Relaxed structures from a DFT study of interstitial H near the interface of HfO2/SiO2 on Si0.75Ge0.25(001) strained to Si

They can include metastable forms and reference structures, such as a clean host or a free molecule. Learned potentials proposed many of the starting structures, and made any amorphous part.

A periodic cell (Ge22H5Hf33O130Si100, charge -1), relaxed in r2SCAN:
290
Lattice="10.8885 0 0 0 10.8885 0 1.0626 -0.3853 38.1647" pbc="T T T"
O 2.971 2.896 0.016
O 8.282 8.131 0.134
Si 4.268 4.107 0.206
Si 9.447 9.262 0.217
Si 1.735 1.904 0.294
H 5.356 5.196 0.32
Si 1.982 7.032 0.35
Si 4.048 9.385 0.304
Si 7.165 6.961 0.384
Si 7.455 1.811 0.532
Si 9.121 3.559 0.505
Ge 2.827 0.109 1.524
Si 0.219 8.139 1.517
Si 8.489 0.049 1.643
Si 5.62 2.771 1.648
Ge 5.567 8.163 1.637
Ge 0.096 2.766 1.736
Ge 8.271 5.388 1.732
Si 3.016 5.452 1.696
Si 4.287 1.365 2.971
Ge 1.496 4.229 3.048
Si 9.773 6.789 2.972
Si 1.51 9.553 2.952
Ge 6.989 9.608 2.975
Si 9.773 1.306 3.149
Si 6.893 4.081 3.141
Si 4.289 6.801 3.114
Si 5.59 0.03 4.395
Ge 2.901 2.738 4.364
Si 8.344 2.721 4.421
Si 2.893 8.219 4.367
Ge 8.372 8.161 4.357
Si 0.242 -0.036 4.466
Si 0.149 5.516 4.472
Si 5.627 5.478 4.512
Si 6.968 1.369 5.748
Si 1.568 1.371 5.815
Si 4.236 4.108 5.784
Si 9.701 4.097 5.808
Si 7.013 6.83 5.833
Si 1.543 6.868 5.755
Si 4.262 9.546 5.789
Si 9.722 9.525 5.771
Ge 8.34 0.007 7.14
Ge 5.596 2.72 7.14
Si 2.944 0.046 7.179
Si 11.078 2.735 7.173
Ge 2.885 5.489 7.16
Si 8.376 5.476 7.189
Si 5.634 8.192 7.18
Ge 11.048 8.157 7.176
Si 9.716 1.372 8.537
Si 4.277 1.377 8.59
Si 1.526 4.112 8.554
Ge 6.969 4.12 8.553
Si 4.292 6.818 8.556
Si 9.703 6.804 8.605
Si 6.99 9.539 8.566
Ge 1.546 9.572 8.554
Si 5.671 0.031 9.94
Si 11.015 0.006 9.924
Si 2.931 2.798 9.907
Ge 8.335 2.702 9.958
Si 5.605 5.468 9.958
Si 11.075 5.452 9.957
Ge 2.939 8.177 9.965
Si 8.34 8.188 9.951
Si 1.535 1.4 11.141
Si 9.681 4.115 11.292
Si 1.54 6.808 11.339
Si 6.963 6.831 11.296
Si 4.352 9.564 11.295
Si 6.98 1.344 11.407
Si 4.286 4.114 11.372
Si 9.674 9.546 11.364
Ge 2.937 0.108 12.518
Ge 11.037 2.662 12.555
Si 2.953 5.533 12.718
Ge 8.313 5.476 12.701
Si 11.074 8.181 12.694
Si 8.315 -0.022 12.811
Si 5.639 2.73 12.774
Ge 5.66 8.191 12.758
Ge 1.541 4.071 13.903
Si 1.625 9.596 13.888
Si 4.267 1.329 14.09
Si 9.75 1.32 14.078
Si 9.721 6.848 14.09
Si 6.964 4.102 14.171
Si 4.216 6.909 14.198
Ge 7.013 9.523 14.363
Si 2.62 2.498 15.244
Si 10.895 5.211 15.247
Si 0.526 0.176 15.313
Si 8.691 2.969 15.332
Si 3.237 8.766 15.365
Si 5.031 10.414 15.416
Si 5.821 5.756 15.459
Si 8.23 7.831 15.637
O 1.549 1.373 15.768
O 9.794 4.102 15.824
O 7.041 6.748 15.912
H 0.772 5.822 16.355
O 3.056 3.296 16.594
O 8.153 2.193 16.672
O 11.165 10.243 16.723
H 5.264 -0.044 16.826
O 2.451 8.642 16.839
O 5.099 5.398 16.883
O 8.879 8.069 17.137
Si 1.253 9.357 17.689
Si 2.581 3.373 18.134
O 6.458 3.541 18.078
Si 7.845 2.709 18.172
O 1.055 3.965 18.246
O 10.015 5.901 18.18
Si 5.298 4.648 18.288
Si 9.768 7.492 18.372
O 11.199 8.244 18.396
O 9.213 3.456 18.67
O 2.673 1.896 18.763
O 3.811 4.215 18.81
Si 10.489 4.479 18.819
O 1.942 10.258 18.848
O 7.443 1.485 19.126
O 5.933 5.578 19.458
Si 2.051 0.747 19.694
O 8.986 7.733 19.804
O 11.438 1.27 20.061
O 6.655 10.06 20.149
Si 7.52 0.537 20.418
O 10.719 4.722 20.391
O 9.114 0.245 20.612
O 2.913 0.556 21.044
Si 6.38 5.182 20.967
Si 10.376 1.023 21.227
O 7.823 4.521 21.236
Si 9.185 7.983 21.396
Hf 5.989 8.789 21.48
O 5.277 4.149 21.597
O 6.38 6.653 21.676
O 7.059 1.206 21.806
O 3.241 5.744 21.825
O 10.359 8.941 21.754
Hf 9.707 4.453 21.997
O 4.137 8.216 22.035
O 10.019 2.407 22.07
O 9.311 6.57 22.245
O 7.848 8.566 22.227
O 2.846 3.127 22.328
O 1.539 7.682 22.316
Si 3.881 4.353 22.353
O 11.03 0.268 22.506
Si 3.004 7.172 22.532
O 5.377 10.268 22.739
Hf 3.141 1.017 22.953
O 11.285 4.802 23.308
Hf 0.684 9.22 23.293
Hf 7.575 6.628 23.503
O 2.575 9.939 23.452
Hf 6.571 0.837 23.697
O 4.895 1.946 23.744
O 1.582 1.798 23.894
O 3.832 4.589 24.01
O 6.463 4.997 23.976
Hf 10.427 1.523 24.132
O 8.853 4.852 24.114
O 8.401 1.965 24.167
O 3.341 7.197 24.206
O 5.871 7.606 24.202
Hf 1.838 3.814 24.335
Hf 4.429 9.184 24.294
O 11.456 7.813 24.826
Hf 10.424 6.018 24.9
O 10.63 10.582 24.898
O 8.727 7.441 24.952
O 6.218 10.133 25.049
Hf 5.033 5.909 25.146
O 3.712 0.318 25.214
Hf 7.492 3.592 25.172
O 10.995 3.061 25.419
O 1.376 5.466 25.628
O 6.573 1.657 25.703
Hf 4.535 2.181 25.881
O 2.712 2.994 26.056
O 5.579 3.995 26.083
Hf 2.153 7.3 26.176
O 3.712 8.758 26.195
O 6.698 6.254 26.478
O 3.756 6.008 26.667
O 8.596 9.753 26.684
O 9.786 5.98 26.771
Hf 6.811 -0.263 26.918
O 1.452 0.758 27.003
Hf 8.295 7.57 26.951
O 1.278 9.103 27.031
Hf 10.516 10.401 26.957
O 7.993 3.744 27.057
Hf 3.012 10.455 27.075
O 9.918 1.435 27.183
Hf 0.936 2.698 27.324
O 4.69 0.867 27.504
O 6.486 8.798 27.713
Hf 6.509 4.901 28.055
O 1.95 6.893 28.232
O 9.969 7.931 28.181
O 7.265 1.117 28.341
O 10.385 3.898 28.352
Hf 8.874 2.479 28.534
O 2.238 3.779 28.472
O 4.902 3.657 28.606
Hf 3.38 5.456 28.662
O 8.018 6.164 28.707
Hf 9.951 5.835 28.921
O 5.226 6.374 29.007
O 2.764 9.716 29.035
O 10.615 10.318 29.032
Hf 0.829 8.494 29.145
Hf 5.594 1.863 29.356
O 0.915 1.853 29.494
O 7.301 3.457 29.549
Hf 5.766 8.317 29.554
O 5.413 10.476 29.814
O 3.718 1.494 30.031
O 11.072 6.913 30.267
O 9.274 1.865 30.423
Hf 2.347 2.955 30.357
O 2.894 5.096 30.537
O 7.392 8.213 30.517
Hf 10.895 0.472 30.748
Hf 3.614 10.356 30.69
O 9.542 4.654 30.876
O 4.401 8.461 31.042
O 0.899 9.34 31.046
O 5.849 2.47 31.366
Hf 7.926 3.223 31.554
O 1.931 0.833 31.748
O 1.048 3.663 31.811
Si 10.571 4.486 32.105
Si 7.712 8.388 32.094
O 3.499 3.353 32.205
O 7.051 4.916 32.171
O 9.173 7.82 32.349
Hf 11.167 7.851 32.319
O 9.874 0.082 32.431
O 2.393 7.186 32.419
O 7.464 9.929 32.488
Si 4.827 2.561 32.644
Hf 2.517 5.157 32.636
O 7.795 1.68 32.769
O 11.232 5.792 32.775
O 3.183 9.804 32.85
O 6.486 7.569 32.881
O 4.248 1.067 32.971
Si 8.405 0.23 33.094
Si 2.727 0.446 33.144
O 4.716 5.919 33.084
Hf 4.05 7.929 33.129
O 9.728 3.569 33.186
Si 6.37 5.912 33.215
O 5.46 3.277 33.949
O 11.214 8.739 34.083
O 1.909 0.754 34.46
O 2.438 5.188 34.586
O 7.22 5.82 34.595
O 8.273 0.062 34.714
Si 9.967 3.42 34.861
O 3.429 7.583 34.979
O 11.497 2.869 35.168
O 9.277 7.474 35.326
O 3.481 2.536 35.369
O 8.765 2.506 35.395
O 9.659 4.915 35.372
Si 5.11 2.788 35.498
Si 10.763 8.147 35.516
O 6.173 1.532 35.622
Si 1.961 1.966 35.563
Si 8.512 6.065 35.567
Si 2.442 6.432 35.626
Si 7.784 1.238 35.722
O 11.825 6.98 35.859
O 5.452 3.827 36.658
O 10.797 9.198 36.778
O 1.914 1.336 37.045
O 7.902 6.023 37.049
O 2.824 5.861 37.093
O 8.097 0.794 37.228
H 5.754 9.538 37.239
H 10.633 3.597 37.327
O 3.99 7.894 38.023

A periodic cell (Ge22H5Hf33O130Si100, charge -1), relaxed in r2SCAN:
290
Lattice="10.8885 0 0 0 10.8885 0 1.0626 -0.3853 38.1647" pbc="T T T"
O 2.84 2.68 0.025
O 8.332 8.125 0.12
Si 4.045 3.77 0.201
Si 9.502 9.251 0.222
Si 2.064 7.139 0.266
Si 4.04 9.467 0.295
Si 1.542 1.75 0.354
H 4.599 6.297 0.399
Si 7.173 7.018 0.417
Si 7.511 1.794 0.512
Si 9.133 3.579 0.514
Si 3.486 5.705 1.333
Si 0.258 8.099 1.526
Ge 2.784 0.078 1.596
Si 8.552 0.059 1.647
Si 5.664 2.728 1.63
Ge 8.256 5.402 1.736
Ge 5.591 8.262 1.65
Ge 0.095 2.853 1.811
Ge 1.674 4.401 2.891
Si 4.255 1.392 2.987
Si 9.784 6.773 2.98
Si 1.497 9.512 3
Ge 7.02 9.673 2.985
Si 6.887 4.089 3.141
Si 4.367 6.861 3.149
Si 9.788 1.335 3.164
Ge 2.869 2.803 4.33
Ge 8.383 8.174 4.346
Si 5.592 0.062 4.4
Si 8.334 2.721 4.43
Si 0.194 5.471 4.421
Si 2.887 8.191 4.395
Si 0.242 -0.026 4.48
Si 5.64 5.483 4.535
Si 1.587 1.392 5.798
Si 6.957 1.388 5.768
Si 4.229 4.112 5.784
Si 9.717 4.109 5.788
Si 1.522 6.844 5.758
Si 7.036 6.84 5.835
Si 4.268 9.55 5.78
Si 9.721 9.533 5.777
Ge 8.336 0.014 7.143
Si 2.951 0.058 7.167
Ge 5.591 2.74 7.152
Si 11.08 2.738 7.161
Ge 2.883 5.492 7.163
Si 8.398 5.481 7.184
Si 5.641 8.198 7.175
Ge 11.05 8.16 7.174
Si 9.72 1.379 8.531
Ge 1.552 9.582 8.544
Si 4.279 1.383 8.591
Si 1.525 4.112 8.552
Ge 6.978 4.138 8.552
Si 4.293 6.826 8.551
Si 9.709 6.811 8.609
Si 6.99 9.544 8.569
Si 5.673 0.037 9.941
Si 11.018 0.011 9.917
Si 2.93 2.802 9.907
Ge 8.339 2.71 9.953
Si 5.607 5.479 9.955
Si 11.081 5.457 9.957
Ge 2.942 8.185 9.96
Si 8.342 8.193 9.951
Si 1.535 1.405 11.14
Si 9.685 4.121 11.29
Si 1.546 6.814 11.336
Si 6.964 6.839 11.296
Si 4.353 9.57 11.294
Si 6.985 1.351 11.403
Si 4.288 4.121 11.367
Si 9.678 9.552 11.361
Ge 2.938 0.113 12.517
Ge 11.039 2.668 12.554
Si 2.957 5.539 12.716
Ge 8.315 5.482 12.698
Si 11.077 8.187 12.69
Si 8.319 -0.016 12.809
Si 5.641 2.737 12.769
Ge 5.661 8.198 12.758
Ge 1.544 4.077 13.901
Si 1.627 9.6 13.888
Si 4.269 1.335 14.086
Si 9.752 1.325 14.077
Si 9.724 6.853 14.087
Si 6.967 4.107 14.167
Si 4.219 6.914 14.198
Ge 7.015 9.53 14.361
Si 2.623 2.503 15.241
Si 10.897 5.216 15.244
Si 0.529 0.181 15.312
Si 8.693 2.976 15.328
Si 3.241 8.771 15.363
Si 5.034 10.421 15.414
Si 5.825 5.76 15.455
Si 8.232 7.836 15.633
O 1.553 1.378 15.768
O 9.796 4.107 15.825
O 7.044 6.752 15.912
H 0.773 5.827 16.353
O 3.059 3.299 16.592
O 8.152 2.201 16.669
O 11.168 10.249 16.724
H 5.265 -0.036 16.824
O 2.454 8.644 16.838
O 5.104 5.399 16.88
O 8.882 8.073 17.136
Si 1.256 9.36 17.687
Si 2.583 3.376 18.131
O 6.456 3.541 18.087
Si 7.845 2.711 18.169
O 1.055 3.966 18.245
O 10.017 5.904 18.18
Si 5.298 4.651 18.286
Si 9.77 7.495 18.368
O 11.201 8.249 18.397
O 9.212 3.459 18.671
O 2.676 1.9 18.763
O 3.81 4.221 18.809
Si 10.49 4.481 18.815
O 1.945 10.259 18.848
O 7.449 1.484 19.123
O 5.931 5.581 19.457
Si 2.053 0.75 19.69
O 8.986 7.734 19.802
O 11.44 1.272 20.056
O 6.657 10.06 20.146
Si 7.522 0.537 20.413
O 10.72 4.722 20.389
O 9.116 0.243 20.613
O 2.913 0.558 21.042
Si 6.376 5.181 20.964
Si 10.379 1.023 21.222
O 7.82 4.522 21.237
Si 9.184 7.981 21.393
Hf 5.989 8.787 21.473
O 5.274 4.147 21.595
O 6.376 6.651 21.676
O 7.059 1.205 21.803
O 3.239 5.744 21.822
O 10.354 8.942 21.756
Hf 9.706 4.452 21.991
O 4.138 8.216 22.04
O 10.018 2.405 22.068
O 9.31 6.569 22.245
O 7.845 8.563 22.224
O 2.842 3.127 22.326
Si 3.878 4.352 22.349
O 1.538 7.683 22.312
O 11.036 0.269 22.5
Si 3.002 7.172 22.53
O 5.38 10.265 22.735
Hf 3.138 1.018 22.95
O 11.282 4.801 23.307
Hf 0.682 9.22 23.29
Hf 7.572 6.624 23.498
O 2.575 9.939 23.451
Hf 6.568 0.837 23.692
O 4.893 1.946 23.741
O 1.58 1.798 23.895
O 3.829 4.588 24.007
O 6.46 4.993 23.975
Hf 10.425 1.524 24.123
O 8.85 4.85 24.113
O 8.398 1.966 24.165
O 3.337 7.194 24.204
O 5.869 7.602 24.203
Hf 1.836 3.813 24.333
Hf 4.429 9.181 24.287
O 11.453 7.811 24.821
Hf 10.42 6.016 24.897
O 8.723 7.438 24.949
O 10.623 10.582 24.891
O 6.215 10.132 25.046
Hf 5.031 5.906 25.143
O 3.71 0.319 25.212
Hf 7.492 3.591 25.171
O 10.99 3.059 25.417
O 1.372 5.464 25.627
O 6.571 1.655 25.702
Hf 4.533 2.18 25.881
O 2.709 2.993 26.055
O 5.577 3.993 26.083
Hf 2.15 7.3 26.171
O 3.708 8.757 26.189
O 6.694 6.25 26.478
O 3.752 6.006 26.663
O 8.593 9.751 26.681
O 9.78 5.976 26.769
Hf 6.809 -0.262 26.913
Hf 8.29 7.567 26.946
Hf 10.512 10.401 26.949
O 1.446 0.756 26.995
O 1.272 9.1 27.025
O 7.987 3.739 27.061
Hf 3.008 10.455 27.066
O 9.913 1.433 27.185
Hf 0.93 2.695 27.319
O 4.685 0.866 27.505
O 6.482 8.797 27.706
Hf 6.503 4.896 28.052
O 1.947 6.891 28.228
O 9.962 7.925 28.179
O 7.26 1.115 28.343
O 10.38 3.895 28.355
Hf 8.869 2.476 28.537
O 2.232 3.775 28.469
O 4.899 3.649 28.604
Hf 3.374 5.452 28.654
O 8.011 6.158 28.706
Hf 9.943 5.832 28.918
O 5.22 6.369 29.002
O 2.757 9.715 29.025
O 10.61 10.313 29.024
Hf 0.823 8.488 29.138
Hf 5.592 1.86 29.361
O 0.913 1.848 29.486
Hf 5.761 8.312 29.543
O 7.293 3.45 29.558
O 5.409 10.474 29.813
O 3.716 1.492 30.036
O 11.066 6.907 30.262
O 9.273 1.86 30.425
Hf 2.342 2.951 30.353
O 2.897 5.085 30.532
O 7.38 8.199 30.515
Hf 10.891 0.467 30.738
Hf 3.604 10.353 30.678
O 9.527 4.648 30.885
O 4.391 8.454 31.025
O 0.896 9.335 31.039
O 5.841 2.472 31.384
Hf 7.921 3.215 31.562
O 1.925 0.835 31.742
O 1.038 3.663 31.802
Si 10.561 4.482 32.111
Si 7.705 8.375 32.09
O 3.489 3.35 32.212
O 7.055 4.897 32.222
O 9.164 7.804 32.343
Hf 11.158 7.847 32.313
O 9.873 0.064 32.418
O 2.383 7.181 32.394
O 7.459 9.918 32.479
Hf 2.504 5.155 32.623
Si 4.814 2.561 32.656
O 7.796 1.665 32.771
O 11.224 5.789 32.776
O 3.178 9.805 32.831
O 6.484 7.56 32.886
O 4.235 1.071 32.994
Si 8.408 0.213 33.084
Si 2.716 0.442 33.138
O 4.711 5.915 33.085
Hf 4.044 7.924 33.102
O 9.728 3.565 33.199
Si 6.361 5.909 33.242
O 5.425 3.264 33.987
O 11.178 8.721 34.082
O 1.889 0.741 34.451
O 2.439 5.174 34.573
O 7.176 5.825 34.647
O 8.293 0.034 34.704
Si 9.951 3.412 34.875
O 3.393 7.599 34.936
O 11.482 2.855 35.185
O 3.464 2.478 35.442
O 8.748 2.487 35.389
O 9.617 4.899 35.397
O 9.246 7.462 35.367
Si 5.099 2.71 35.511
Si 10.742 8.128 35.521
O 6.173 1.467 35.599
Si 1.924 1.921 35.586
Si 8.477 6.054 35.617
Si 2.426 6.438 35.588
Si 7.794 1.201 35.714
O 11.797 6.944 35.828
O 5.467 3.681 36.751
O 10.829 9.183 36.775
O 1.809 1.249 37.048
O 2.857 5.912 37.051
O 7.873 6.002 37.109
O 8.11 0.771 37.221
H 10.661 3.619 37.341
H 5.791 9.698 37.293
O 3.933 8.081 37.887

A periodic cell (Ge22H5Hf33O130Si100, charge -1), relaxed in r2SCAN:
290
Lattice="10.8885 0 0 0 10.8885 0 1.0626 -0.3853 38.1647" pbc="T T T"
O 2.981 2.565 0.041
O 8.346 8.085 0.143
Si 4.084 3.785 0.228
Si 9.501 9.235 0.246
Si 2.032 7.083 0.324
Si 7.175 6.996 0.434
Si 7.476 1.769 0.527
Si 3.991 9.503 0.453
Si 9.064 3.555 0.557
Si 8.498 -0.004 1.649
Ge 2.604 0.166 1.574
Si 3.067 5.449 1.627
Si 0.274 8.118 1.562
Si 5.652 2.689 1.675
Ge 5.556 8.19 1.663
Ge 10.902 2.729 1.841
Ge 8.247 5.389 1.774
Si 4.24 1.255 2.959
Ge 1.567 4.167 3.039
Si 9.819 6.745 2.984
Si 1.603 9.458 3.038
Ge 7.027 9.562 3.015
Si 4.356 6.728 3.12
Si 9.79 1.18 3.196
Si 6.921 4.015 3.169
Si 5.62 0.003 4.406
Si 8.378 2.638 4.442
Ge 2.954 2.676 4.383
Si 2.933 8.095 4.418
Ge 8.422 8.113 4.381
Si 5.66 5.401 4.544
Si 0.215 5.467 4.47
Si 0.291 10.747 4.508
Si 1.592 1.318 5.824
Si 6.994 1.31 5.782
Si 4.259 4.05 5.82
Si 9.749 4.038 5.799
Si 1.583 6.786 5.81
Si 7.051 6.776 5.843
Si 4.302 9.483 5.79
Si 9.751 9.468 5.82
Si 2.977 -0.012 7.18
Ge 8.367 -0.047 7.176
Si 0.22 2.678 7.188
Ge 5.627 2.666 7.167
Ge 2.914 5.414 7.21
Si 8.421 5.419 7.189
Si 5.67 8.141 7.193
Ge 11.084 8.095 7.207
Si 4.305 1.316 8.605
Si 9.748 1.32 8.558
Si 1.552 4.041 8.588
Ge 7.009 4.071 8.562
Si 9.734 6.743 8.625
Si 4.326 6.768 8.573
Ge 1.582 9.522 8.569
Si 7.019 9.481 8.592
Si 11.051 -0.046 9.941
Si 2.962 2.732 9.931
Si 5.7 -0.022 9.958
Ge 8.367 2.653 9.973
Si 5.644 5.419 9.97
Si 11.105 5.395 9.979
Ge 2.973 8.129 9.98
Si 8.373 8.131 9.97
Si 1.566 1.343 11.167
Si 9.709 4.064 11.311
Si 6.995 6.781 11.314
Si 4.38 9.516 11.313
Si 7.01 1.296 11.42
Si 4.321 4.062 11.382
Si 1.572 6.76 11.351
Si 9.707 9.495 11.378
Ge 2.969 0.056 12.543
Ge 11.066 2.611 12.571
Ge 8.343 5.428 12.719
Si 2.987 5.486 12.725
Si 11.107 8.133 12.709
Si 8.347 -0.07 12.822
Si 5.671 2.683 12.789
Ge 5.689 8.146 12.769
Ge 1.571 4.027 13.908
Si 1.652 9.549 13.911
Si 4.298 1.285 14.108
Si 9.776 1.275 14.093
Si 9.751 6.803 14.103
Si 6.991 4.059 14.187
Si 4.243 6.869 14.206
Ge 7.039 9.479 14.369
Si 0.554 0.137 15.328
Si 2.648 2.459 15.252
Si 8.721 2.929 15.342
Si 10.928 5.168 15.256
Si 3.266 8.724 15.385
Si 5.063 10.37 15.431
Si 5.847 5.721 15.463
Si 8.256 7.791 15.64
O 1.579 1.335 15.78
O 9.83 4.057 15.836
O 7.073 6.704 15.926
H 0.81 5.777 16.362
O 3.076 3.271 16.598
O 8.182 2.161 16.687
O 11.194 10.21 16.74
H 5.303 -0.094 16.842
O 5.103 5.382 16.881
O 2.485 8.61 16.865
O 8.906 8.05 17.137
Si 1.282 9.325 17.707
Si 2.602 3.348 18.137
O 6.489 3.547 18.065
Si 7.864 2.699 18.175
O 10.031 5.878 18.174
O 1.077 3.942 18.257
Si 5.314 4.635 18.285
Si 9.79 7.469 18.372
O 11.226 8.213 18.41
O 9.234 3.435 18.684
O 2.693 1.869 18.761
O 3.833 4.188 18.815
Si 10.51 4.462 18.82
O 1.96 10.23 18.871
O 7.435 1.489 19.136
O 5.94 5.572 19.453
Si 2.065 0.731 19.698
O 9.001 7.717 19.799
O 0.564 1.263 20.054
O 6.661 10.061 20.15
Si 7.526 0.536 20.419
O 10.736 4.723 20.392
O 9.122 0.25 20.604
Si 6.382 5.187 20.964
O 2.921 0.555 21.053
Si 10.384 1.028 21.217
O 7.827 4.531 21.239
Si 9.196 7.986 21.388
Hf 5.992 8.794 21.481
O 5.28 4.155 21.597
O 6.38 6.66 21.668
O 10.363 8.953 21.743
O 7.072 1.204 21.811
O 3.245 5.755 21.82
Hf 9.713 4.46 21.989
O 4.135 8.23 22.025
O 10.025 2.413 22.059
O 9.324 6.578 22.246
O 7.856 8.567 22.217
O 2.847 3.138 22.324
Si 3.882 4.363 22.348
O 1.538 7.691 22.312
O 11.036 0.278 22.501
Si 3.005 7.184 22.524
O 5.383 10.277 22.739
Hf 3.143 1.032 22.957
O 11.286 4.815 23.303
Hf 0.685 9.234 23.285
Hf 7.58 6.64 23.491
O 2.576 9.948 23.453
Hf 6.573 0.849 23.698
O 4.902 1.964 23.739
O 1.582 1.813 23.892
O 3.832 4.601 24.005
O 6.462 5.013 23.966
Hf 10.427 1.539 24.12
O 8.853 4.868 24.11
O 8.402 1.984 24.161
O 3.343 7.21 24.199
O 5.872 7.624 24.183
Hf 1.837 3.829 24.33
Hf 4.43 9.197 24.286
O 11.457 7.832 24.82
Hf 10.424 6.038 24.888
O 8.727 7.465 24.937
O 10.623 10.599 24.889
Hf 5.031 5.929 25.132
O 6.209 10.152 25.056
O 3.707 0.345 25.203
Hf 7.495 3.611 25.161
O 10.992 3.078 25.411
O 1.375 5.485 25.621
O 6.576 1.677 25.702
Hf 4.537 2.207 25.874
O 2.712 3.014 26.053
O 5.581 4.019 26.073
Hf 2.15 7.321 26.17
O 3.708 8.779 26.187
O 6.693 6.283 26.46
O 3.756 6.029 26.66
O 8.588 9.784 26.676
O 9.785 6.01 26.758
Hf 6.8 -0.234 26.923
Hf 8.291 7.601 26.933
Hf 10.509 10.425 26.946
O 1.443 0.781 26.987
O 7.992 3.773 27.048
O 1.273 9.127 27.021
Hf 3.005 10.481 27.055
O 9.913 1.461 27.181
Hf 0.933 2.722 27.316
O 4.688 0.892 27.495
O 6.488 8.816 27.703
Hf 6.506 4.931 28.033
O 1.945 6.916 28.227
O 9.966 7.965 28.166
O 7.264 1.153 28.339
O 10.386 3.931 28.338
Hf 8.875 2.514 28.528
O 2.237 3.801 28.468
O 4.902 3.683 28.583
Hf 3.375 5.478 28.651
O 8.012 6.198 28.685
Hf 9.946 5.869 28.904
O 5.222 6.393 28.996
O 2.753 9.746 29.019
O 10.607 10.347 29.022
Hf 0.821 8.523 29.138
Hf 5.599 1.91 29.35
O 0.909 1.882 29.469
O 7.294 3.493 29.543
Hf 5.768 8.329 29.538
O 5.421 10.498 29.791
O 3.729 1.532 30.019
O 11.061 6.946 30.259
O 9.275 1.908 30.419
Hf 2.339 2.975 30.351
O 2.904 5.108 30.532
O 7.383 8.211 30.515
Hf 10.886 0.505 30.729
Hf 3.624 10.385 30.653
O 9.52 4.708 30.841
O 4.393 8.484 31.016
O 0.875 9.373 31.042
O 5.829 2.55 31.371
Hf 7.912 3.27 31.552
O 1.945 0.876 31.69
O 1.016 3.699 31.783
Si 10.545 4.534 32.071
Si 7.699 8.412 32.089
O 3.465 3.38 32.233
O 7.058 4.959 32.218
Hf 11.147 7.891 32.319
O 9.868 0.118 32.416
O 2.372 7.224 32.394
O 9.155 7.84 32.356
O 7.457 9.961 32.448
Hf 2.486 5.196 32.617
O 7.775 1.707 32.745
Si 4.816 2.619 32.655
O 11.215 5.824 32.763
O 3.182 9.852 32.809
O 6.475 7.61 32.894
O 4.259 1.113 32.971
Si 8.393 0.259 33.066
Si 2.735 0.495 33.089
O 9.665 3.636 33.142
O 4.7 5.961 33.073
Hf 4.033 7.966 33.102
Si 6.349 5.958 33.24
O 5.443 3.326 33.979
O 11.159 8.738 34.1
O 1.868 0.838 34.359
O 2.453 5.226 34.568
O 8.255 0.076 34.684
O 7.136 5.872 34.661
Si 9.914 3.476 34.813
O 3.383 7.652 34.94
O 11.468 2.979 35.04
Si 1.897 2.047 35.449
O 8.755 2.517 35.357
O 3.464 2.565 35.382
O 9.578 4.942 35.373
O 9.221 7.492 35.4
Si 5.099 2.791 35.511
Si 10.729 8.139 35.539
O 6.174 1.553 35.616
Si 8.441 6.088 35.628
Si 2.431 6.48 35.596
Si 7.788 1.244 35.705
O 11.789 6.955 35.833
O 5.439 3.763 36.772
O 10.82 9.18 36.802
O 1.737 1.399 36.908
O 2.877 5.95 37.051
O 7.847 5.988 37.128
O 8.119 0.799 37.204
H 10.633 3.525 37.374
H 5.78 9.676 37.437
H 2.195 3.677 37.71
O 4.053 7.937 38.042
Si 2.402 2.264 38.155
